Relaxed surfaces of Sc3CO2 (Immm)

Miller indices refer to the conventional cell with roughly a = 3.2 Å, b = 9.6 Å, c = 4.5 Å. A slab's termination, or an adsorbate's site, needn't be the most stable one. Unless it was free, the lattice is the bulk crystal's, which may come from another functional.

A (010) slab (3 C, 6 O and 9 Sc atoms), relaxed in r2SCAN:
18
Lattice="3.2043 0 0 0 4.5016 0 0 0 27.7208" pbc="T T F"
O 0 0 7.631
Sc 0 2.251 7.572
Sc 1.602 0 8.988
C 1.602 2.251 9.024
Sc 0 2.251 10.632
O 0 0 10.679
O 1.602 2.251 12.25
Sc 1.602 0 12.31
C 0 0 13.86
Sc 0 2.251 13.86
Sc 1.602 0 15.41
O 1.602 2.251 15.471
O 0 0 17.042
Sc 0 2.251 17.089
Sc 1.602 0 18.733
C 1.602 2.251 18.697
O 0 0 20.09
Sc 0 2.251 20.148

A (010) slab with CSc3 beyond the crystal's formula (6 C, 10 O and 18 Sc atoms), relaxed in r2SCAN:
34
Lattice="3.2043 0 0 0 9.0032 0 0 0 27.7208" pbc="T T F"
Sc 0 2.095 7.529
Sc 0 6.908 7.529
O 0 0 7.616
C 1.602 2.252 9.002
C 1.602 6.751 9.002
Sc 1.602 0 9.077
Sc 1.602 4.502 9.072
Sc 0 2.255 10.599
Sc 0 6.749 10.599
O 0 0 10.688
O 0 4.502 10.681
Sc 1.602 0 12.31
O 1.602 2.255 12.26
Sc 1.602 4.502 12.306
O 1.602 6.749 12.26
C 0 0 13.858
Sc 0 2.251 13.86
C 0 4.502 13.863
Sc 0 6.752 13.86
Sc 1.602 0 15.414
Sc 1.602 4.502 15.411
O 1.602 2.247 15.461
O 1.602 6.756 15.461
O 0 0 17.04
O 0 4.502 17.033
Sc 0 2.247 17.121
Sc 0 6.756 17.121
Sc 1.602 0 18.649
Sc 1.602 4.502 18.644
C 1.602 2.25 18.718
C 1.602 6.754 18.718
O 0 4.502 20.105
Sc 0 2.407 20.192
Sc 0 6.597 20.192

A (010) slab with Sc2O2 beyond the crystal's formula (4 C, 10 O and 14 Sc atoms), relaxed in r2SCAN:
28
Lattice="4.5016 0 0 0 6.4086 0 0 0 26.2274" pbc="T T F"
O 0 6.405 7.671
Sc 2.251 6.403 7.746
O 2.251 1.486 9.112
O 2.251 4.916 9.112
Sc 0 1.527 9.175
Sc 0 4.877 9.179
Sc 2.251 3.2 10.594
C 0 3.204 10.667
C 0 6.406 10.743
Sc 2.251 6.406 10.798
Sc 0 1.623 12.25
O 2.251 1.612 12.312
Sc 0 4.786 12.273
O 2.251 4.799 12.325
O 0 3.212 13.902
O 0 6.399 13.916
Sc 2.251 3.225 13.955
Sc 2.251 6.388 13.978
Sc 0 1.605 15.43
C 2.251 1.604 15.484
Sc 0 4.81 15.633
C 2.251 4.807 15.56
Sc 2.251 3.134 17.048
O 0 0.116 17.115
Sc 2.251 0.075 17.052
O 0 3.095 17.115
Sc 0 1.607 18.482
O 2.251 1.605 18.557

A (010) slab with Sc8O6 beyond the crystal's formula (2 C, 10 O and 14 Sc atoms), relaxed in r2SCAN:
26
Lattice="4.5016 0 0 0 6.4086 0 0 0 26.2274" pbc="T T F"
O 0 6.389 7.66
Sc 2.251 6.385 7.761
Sc 0 1.486 9.138
O 2.251 1.488 9.113
Sc 0 4.888 9.148
O 2.251 4.883 9.128
Sc 2.251 3.187 10.541
C 0 6.389 10.756
Sc 2.251 6.397 10.792
Sc 0 1.553 12.322
O 2.251 1.627 12.311
O 2.251 4.783 12.334
Sc 0 4.853 12.361
Sc 2.251 0.049 13.905
O 0 3.228 13.894
Sc 2.251 3.158 13.866
O 0 6.384 13.917
Sc 0 1.614 15.436
C 2.251 1.622 15.472
Sc 0 4.824 15.687
O 0 0.114 17.114
Sc 2.251 0.116 17.089
O 0 3.128 17.099
Sc 2.251 3.123 17.08
Sc 0 1.626 18.466
O 2.251 1.622 18.568
